Relaxed point defects in HgCuZnAlTe4 (I-4)

Each is one defect in a periodic cell, named by the atoms that it adds and removes. Nearby atoms may have rearranged, and its site needn't be the most stable one. Unless it was free, the lattice is the bulk crystal's, which may come from another functional.

One interstitial H atom (Al6Cu6HHg6Te24Zn6, charge +1), relaxed in r2SCAN+rVV10:
49
Lattice="3.0702 -9.2105 -6.159 3.0702 9.2105 -6.159 9.2105 -3.0702 6.159" pbc="T T T"
Zn 6.175 -3.066 -9.218
Al 9.255 -0.064 -9.145
Zn 6.062 3.115 -9.135
Te 4.672 -4.683 -7.722
Te 7.568 -1.427 -7.675
Te 4.685 1.415 -7.666
Cu 6.274 -5.988 -6.272
Hg 9.282 -3.05 -6.179
Cu 6.143 0.006 -6.122
Cu 12.24 0.006 -6.123
Hg 3.049 3.081 -6.099
Hg 9.197 3.066 -6.083
Cu 6.149 6.114 -6.127
H 5.853 -6.514 -4.765
Te 7.601 -4.663 -4.551
Te 4.721 -1.425 -4.566
Te 4.731 4.701 -4.555
Te 4.557 -7.737 -4.475
Te 13.732 -4.676 -4.55
Te 10.851 -1.424 -4.542
Te 7.551 1.422 -4.543
Zn 9.235 -6.158 -3.054
Zn 3.066 0.022 -3.081
Al 12.276 3.053 -3.069
Zn 9.207 6.129 -3.068
Al 6.123 -3.054 -3.049
Al 12.281 -3.054 -3.05
Zn 9.201 0.009 -3.019
Al 6.15 3.074 -3.048
Te 10.593 -10.565 -1.586
Te 10.647 -4.489 -1.56
Te 1.69 -1.697 -1.583
Te 4.529 1.62 -1.55
Te 7.767 -7.772 -1.539
Te 4.518 -4.499 -1.542
Te 7.772 -1.665 -1.538
Te 10.654 1.659 -1.536
Te 7.806 4.472 -1.544
Hg 12.119 5.993 -0.283
Cu 9.208 -3.088 0.009
Cu 9.251 3.087 0.044
Hg 12.25 -6.114 0.057
Hg 6.17 -0.019 0.063
Te 10.614 -7.792 1.584
Te 7.804 -4.502 1.598
Te 4.483 -1.651 1.592
Te 10.606 -1.651 1.587
Te 7.812 1.652 1.582
Al 9.22 0.006 3.076

One interstitial H atom (Al6Cu6HHg6Te24Zn6, charge -1), loosely relaxed in r2SCAN+rVV10:
49
Lattice="3.0702 -9.2105 -6.159 3.0702 9.2105 -6.159 9.2105 -3.0702 6.159" pbc="T T T"
Hg 6.213 -0.023 -12.151
Al 9.204 0.015 -9.189
Zn 6.051 -3.174 -9.143
Te 4.524 -4.919 -7.923
Te 7.552 -1.44 -7.727
Te 4.711 1.428 -7.735
Cu 6.059 -6.075 -6.255
Hg 3.155 -3.185 -6.302
Hg 9.251 -3.098 -6.193
Cu 6.13 -0.011 -6.156
Hg 3.111 3.109 -6.129
Hg 9.217 3.083 -6.1
Cu 12.229 0.072 -6.011
Te 7.509 -4.683 -4.638
Te 4.7 -1.48 -4.625
Te 7.531 1.434 -4.571
Te 4.732 4.764 -4.574
Te 4.779 -7.513 -4.537
Te 13.691 -4.722 -4.538
Te 10.805 -1.423 -4.531
Zn 3.08 -6.102 -3.054
Zn 9.157 -6.102 -3.118
Al 12.263 -3.064 -3.068
Al 6.147 -3.047 -3.086
Zn 3.092 -0.015 -3.115
Al 6.149 3.118 -3.075
Zn 9.163 0.016 -3.016
Al 12.291 3.106 -3.029
Te 7.836 4.561 -1.665
Te 10.641 -4.519 -1.593
Te 4.461 1.701 -1.633
Te 7.79 -7.777 -1.534
Te 4.528 -4.462 -1.54
Te 1.651 -1.607 -1.533
Te 7.74 -1.646 -1.52
Te 10.647 1.671 -1.544
Te 10.639 -10.629 -1.283
Cu 9.243 -3.102 -0.03
Cu 3.096 -3.029 0.021
Hg 6.093 0.124 -0.017
Cu 9.202 3.151 -0.039
Te 10.708 -1.693 1.501
Te 7.739 1.754 1.517
Te 10.65 -7.707 1.626
Te 7.83 -4.491 1.593
Te 4.489 -1.562 1.586
H 7.692 -1.359 1.872
Al 8.698 -0.431 2.704
Zn 6.334 -2.816 3.038

One interstitial H atom (Al16Cu16HHg16Te64Zn16, atomic moments summing to 0.6 μB), relaxed in r2SCAN+rVV10:
129
Lattice="12.2806 12.2806 0 -12.2806 12.2806 0 0 12.2806 12.318" pbc="T T T"
Hg 0.004 6.12 0.014
Cu -3.074 9.208 0.003
Cu 3.069 9.221 0.003
Hg -6.148 12.247 0.018
Hg -0.003 12.259 0.003
Cu -3.069 15.353 0.007
Cu -9.203 15.34 0.226
Te -10.791 13.762 1.514
Te -7.658 16.949 1.538
Te -1.679 4.498 1.568
Te -4.498 7.773 1.562
Te 1.644 7.799 1.567
Te -7.814 10.622 1.579
Te -1.666 10.647 1.583
Te 4.483 10.644 1.59
Te -4.49 13.921 1.563
Te 1.65 13.918 1.568
Te 7.776 13.912 1.571
Te -1.66 16.78 1.595
Te 4.473 16.776 1.58
Te 1.635 20.048 1.569
Te -4.438 20.111 1.631
Te -1.737 22.848 1.649
H -9.044 15.164 1.834
Al 3.081 6.175 3.071
Zn -0.005 9.227 3.09
Al -3.074 12.292 3.083
Al 3.064 12.285 3.087
Al 9.178 12.279 3.101
Zn 0.011 15.35 3.09
Zn 6.132 15.349 3.086
Zn 12.259 15.334 3.05
Zn -6.112 15.393 3.064
Al -3.055 18.423 3.109
Al 3.061 18.417 3.083
Al 9.195 18.418 3.079
Zn -6.14 21.514 3.11
Zn -0.002 21.464 3.106
Zn 6.144 21.483 3.085
Al 3.036 24.542 3.064
Te -7.591 13.724 4.509
Te -10.829 16.98 4.531
Te -1.432 7.55 4.568
Te -4.711 10.87 4.585
Te 1.436 10.872 4.607
Te -1.425 13.698 4.589
Te 4.705 13.698 4.592
Te -4.689 17.007 4.62
Te 1.442 16.996 4.609
Te 7.568 17 4.599
Te -1.413 19.816 4.627
Te 4.707 19.827 4.583
Te -7.571 19.85 4.599
Te 1.427 23.13 4.605
Te -4.723 23.158 4.642
Te -1.441 25.974 4.58
Cu 0.012 6.108 6.109
Cu -6.175 12.307 6.103
Hg 9.203 21.465 6.145
Hg 3.063 27.599 6.146
Cu -0.003 12.282 6.174
Cu 6.116 12.295 6.193
Hg -3.052 15.326 6.19
Hg 3.066 15.32 6.186
Cu -6.145 18.42 6.17
Cu 0.018 18.397 6.195
Cu 6.126 18.408 6.169
Hg 3.059 21.449 6.169
Hg -9.212 21.485 6.187
Hg -3.076 21.462 6.169
Cu -0.015 24.555 6.155
Hg -3.087 27.594 6.168
Te -1.431 10.84 7.717
Te -4.763 13.711 7.711
Te -7.576 16.984 7.716
Te 4.713 16.987 7.748
Te -10.882 19.828 7.71
Te 7.544 19.854 7.731
Te -1.428 23.131 7.735
Te 4.71 23.153 7.688
Te 1.403 25.99 7.728
Te -1.409 29.263 7.697
Te 1.406 13.707 7.765
Te -1.4 16.976 7.764
Te -4.735 19.849 7.757
Te 1.419 19.835 7.775
Te -7.577 23.149 7.764
Te -4.753 26.004 7.772
Zn -3.096 12.282 9.203
Zn -9.216 18.427 9.227
Zn 9.226 18.419 9.209
Al -0.006 21.494 9.248
Al 6.125 21.518 9.203
Al 12.273 21.471 9.213
Zn 3.068 24.559 9.225
Al -0.004 27.636 9.231
Al 6.123 27.631 9.231
Al 0.005 15.336 9.285
Zn -3.064 18.416 9.253
Zn 3.075 18.402 9.281
Al -6.149 21.497 9.252
Zn -9.22 24.58 9.29
Zn -3.073 24.573 9.251
Al -6.159 27.644 9.28
Te -1.681 13.922 10.726
Te -4.511 16.759 10.736
Te 4.5 20.12 10.722
Te -10.657 22.872 10.718
Te -4.5 22.911 10.748
Te 1.643 22.913 10.738
Te 7.774 22.907 10.722
Te 4.499 26.207 10.746
Te 1.642 29.048 10.732
Te -4.468 29.053 10.724
Te -1.638 32.346 10.741
Te 1.672 16.726 10.814
Te -7.786 20.07 10.752
Te -1.631 20.073 10.765
Te -7.798 26.243 10.822
Te -1.631 26.224 10.756
Hg 6.267 18.555 12.24
Cu 9.195 21.479 12.282
Hg 12.11 24.385 12.262
Hg 6.136 24.532 12.311
Cu 3.065 27.625 12.311
Cu 9.19 27.618 12.314
Hg -0.012 30.667 12.313
Hg 6.13 30.673 12.317
Cu 3.049 33.755 12.313
